Relaxed structures from a DFT study of these cases:
- Cl in place of one Ti atom 1.3 Å below the Al-terminated Al3Ti(110) surface
- Cl in place of one Ti atom 4.0 Å below the Al-terminated Al3Ti(110) surface

They can include metastable forms, forms that only their symmetry keeps from distorting, and reference structures, such as a clean host or a free molecule. Many lattices were held, and may come from another functional. Learned potentials proposed many of the starting structures, and made any amorphous part.

A slab (42 Al, 1 Cl and 11 Ti atoms), relaxed in rev-vdW-DF2 with the first 18 atoms held:
54
Lattice="9.1961 0 0 -4.0263 7.6053 0 0 0 24.3" pbc="T T F"
Al 4.598 0 5.5
Al 6.992 1.268 5.5
Al 0.191 2.535 5.5
Al 2.585 3.803 5.5
Al 4.979 5.07 5.5
Al -1.823 6.338 5.5
Ti 0 0 6.854
Al 2.394 1.268 6.854
Ti 4.789 2.535 6.854
Al -2.013 3.803 6.854
Ti 0.381 5.07 6.854
Al 2.776 6.338 6.854
Al 4.598 0 8.209
Al 6.992 1.268 8.209
Al 0.191 2.535 8.209
Al 2.585 3.803 8.209
Al 4.979 5.07 8.209
Al -1.823 6.338 8.209
Ti 2.394 1.267 9.623
Al 4.791 2.537 9.553
Ti -2.008 3.805 9.615
Al 0.389 5.074 9.577
Al 5.166 7.603 9.568
Ti 2.775 6.338 9.68
Al 4.603 0.002 10.948
Al 6.994 1.263 10.934
Al 0.198 2.534 10.917
Al 2.59 3.805 10.948
Al 4.976 5.075 10.934
Al -1.819 6.344 10.916
Ti 4.802 2.542 12.231
Al 2.398 1.27 12.306
Al -2.001 3.81 12.285
Ti 0.402 5.081 12.287
Ti 5.163 7.602 12.259
Al 2.78 6.341 12.505
Al 0.195 2.508 13.597
Al -1.842 6.356 13.597
Al 4.564 0.028 13.673
Al 7.012 1.291 13.653
Al 2.59 3.759 13.674
Al 5.009 5.074 13.653
Al 4.846 2.565 14.945
Ti 2.364 1.251 15.034
Ti -1.952 3.834 14.974
Al 0.385 5.071 15.016
Al 5.011 7.521 15.145
Al 0.165 2.48 16.231
Al -1.883 6.347 16.23
Al 6.875 1.478 16.434
Al 5.087 4.855 16.433
Al 4.413 0.481 16.597
Al 2.881 3.375 16.6
Cl 1.552 5.694 16.963

A slab (42 Al, 1 Cl and 11 Ti atoms), relaxed in rev-vdW-DF2 with the first 18 atoms held:
54
Lattice="9.1961 0 0 -4.0263 7.6053 0 0 0 24.3" pbc="T T F"
Al 4.598 0 5.5
Al 6.992 1.268 5.5
Al 0.191 2.535 5.5
Al 2.585 3.803 5.5
Al 4.979 5.07 5.5
Al -1.823 6.338 5.5
Ti 0 0 6.854
Al 2.394 1.268 6.854
Ti 4.789 2.535 6.854
Al -2.013 3.803 6.854
Ti 0.381 5.07 6.854
Al 2.776 6.338 6.854
Al 4.598 0 8.209
Al 6.992 1.268 8.209
Al 0.191 2.535 8.209
Al 2.585 3.803 8.209
Al 4.979 5.07 8.209
Al -1.823 6.338 8.209
Ti 2.39 1.266 9.621
Al 4.79 2.533 9.572
Ti -2.009 3.805 9.621
Al 0.387 5.074 9.562
Al 5.164 7.603 9.562
Ti 2.775 6.339 9.67
Al 6.992 1.263 10.936
Al 0.192 2.537 10.924
Al 2.587 3.809 10.933
Al 4.973 5.072 10.932
Al -1.825 6.338 10.924
Al 0.576 7.603 10.936
Ti 0.002 0.005 12.25
Ti 0.376 5.072 12.249
Al 2.397 1.258 12.3
Ti 4.785 2.543 12.291
Al -2.007 3.796 12.3
Al 2.77 6.348 12.483
Al 4.566 0 13.647
Al 7.011 1.295 13.647
Al 0.208 2.538 13.624
Al 2.586 3.788 13.637
Al 4.992 5.061 13.637
Al -1.835 6.326 13.624
Ti 2.38 1.232 14.986
Ti -1.974 3.795 14.986
Al 4.771 2.568 15.124
Al 0.526 5.08 15.118
Al 5.082 7.492 15.119
Al 0.117 2.44 16.254
Al -1.701 6.345 16.253
Al 4.584 0.121 16.402
Al 6.9 1.349 16.402
Al 2.49 3.551 16.372
Al 5.243 5.007 16.372
Cl 3.64 4.705 18.058

A slab (42 Al, 1 Cl and 11 Ti atoms), relaxed in rev-vdW-DF2 with the first 18 atoms held:
54
Lattice="9.1961 0 0 -4.0263 7.6053 0 0 0 24.3" pbc="T T F"
Al 4.598 0 5.5
Al 6.992 1.268 5.5
Al 0.191 2.535 5.5
Al 2.585 3.803 5.5
Al 4.979 5.07 5.5
Al -1.823 6.338 5.5
Ti 0 0 6.854
Al 2.394 1.268 6.854
Ti 4.789 2.535 6.854
Al -2.013 3.803 6.854
Ti 0.381 5.07 6.854
Al 2.776 6.338 6.854
Al 4.598 0 8.209
Al 6.992 1.268 8.209
Al 0.191 2.535 8.209
Al 2.585 3.803 8.209
Al 4.979 5.07 8.209
Al -1.823 6.338 8.209
Al -0.013 0.045 9.571
Ti 2.392 1.264 9.638
Al 4.794 2.526 9.637
Ti -2.009 3.802 9.638
Al 0.351 5.107 9.571
Ti 2.783 6.324 9.681
Al 4.586 0.013 10.945
Al 6.988 1.284 10.945
Al 2.482 3.811 10.862
Al 5.03 5.16 10.862
Al 0.188 2.507 10.969
Al -1.798 6.324 10.969
Ti 0.41 5.07 12.306
Ti 5.154 7.581 12.306
Al 2.438 1.202 12.373
Al 7.212 3.73 12.373
Al 2.752 6.381 12.363
Cl 4.371 3.323 12.615
Al 7.007 1.28 13.73
Al 0.209 2.481 13.668
Al -1.789 6.292 13.668
Al 0.552 7.6 13.73
Al 2.391 3.899 13.843
Al 5.008 5.284 13.843
Ti 2.764 6.357 15.069
Ti 2.383 1.256 15.173
Ti -1.998 3.805 15.173
Al -0.021 0.06 15.262
Al 0.342 5.121 15.263
Al 4.805 2.504 15.525
Al 0.193 2.571 16.343
Al -1.855 6.354 16.342
Al 7.007 1.259 16.397
Al 2.6 3.817 16.419
Al 4.955 5.064 16.419
Al 0.568 7.587 16.398

A slab (42 Al, 1 Cl and 11 Ti atoms), relaxed in rev-vdW-DF2 with the first 18 atoms held:
54
Lattice="9.1961 0 0 -4.0263 7.6053 0 0 0 24.3" pbc="T T F"
Al 4.598 0 5.5
Al 6.992 1.268 5.5
Al 0.191 2.535 5.5
Al 2.585 3.803 5.5
Al 4.979 5.07 5.5
Al -1.823 6.338 5.5
Ti 0 0 6.854
Al 2.394 1.268 6.854
Ti 4.789 2.535 6.854
Al -2.013 3.803 6.854
Ti 0.381 5.07 6.854
Al 2.776 6.338 6.854
Al 4.598 0 8.209
Al 6.992 1.268 8.209
Al 0.191 2.535 8.209
Al 2.585 3.803 8.209
Al 4.979 5.07 8.209
Al -1.823 6.338 8.209
Al 0.004 0.002 9.559
Ti 2.397 1.269 9.631
Ti 7.179 3.801 9.631
Al 0.377 5.068 9.559
Ti 2.775 6.338 9.631
Al 4.788 2.535 9.712
Al 7.011 1.27 10.912
Al 0.19 2.535 10.94
Al 2.565 3.8 10.912
Al 4.992 5.085 10.912
Al -1.823 6.338 10.94
Al 0.558 7.591 10.913
Al 2.442 1.294 12.328
Al 7.132 3.776 12.327
Ti 0.381 5.071 12.259
Al 2.774 6.338 12.285
Ti 5.167 7.604 12.259
Al 0.19 2.534 13.644
Al -1.824 6.337 13.644
Al 7.138 1.17 13.698
Al 2.436 3.899 13.699
Al 4.98 5.246 13.698
Al 0.568 7.428 13.699
Cl 4.787 2.534 13.922
Ti 2.774 6.337 14.996
Ti 2.519 1.334 15.127
Ti 7.054 3.735 15.126
Al 0.088 0.047 15.164
Al 0.289 5.022 15.163
Al 0.188 2.536 16.336
Al -1.824 6.337 16.336
Al 7.07 1.144 16.358
Al 4.786 2.534 16.377
Al 2.503 3.925 16.358
Al 4.922 5.204 16.357
Al 0.627 7.469 16.358
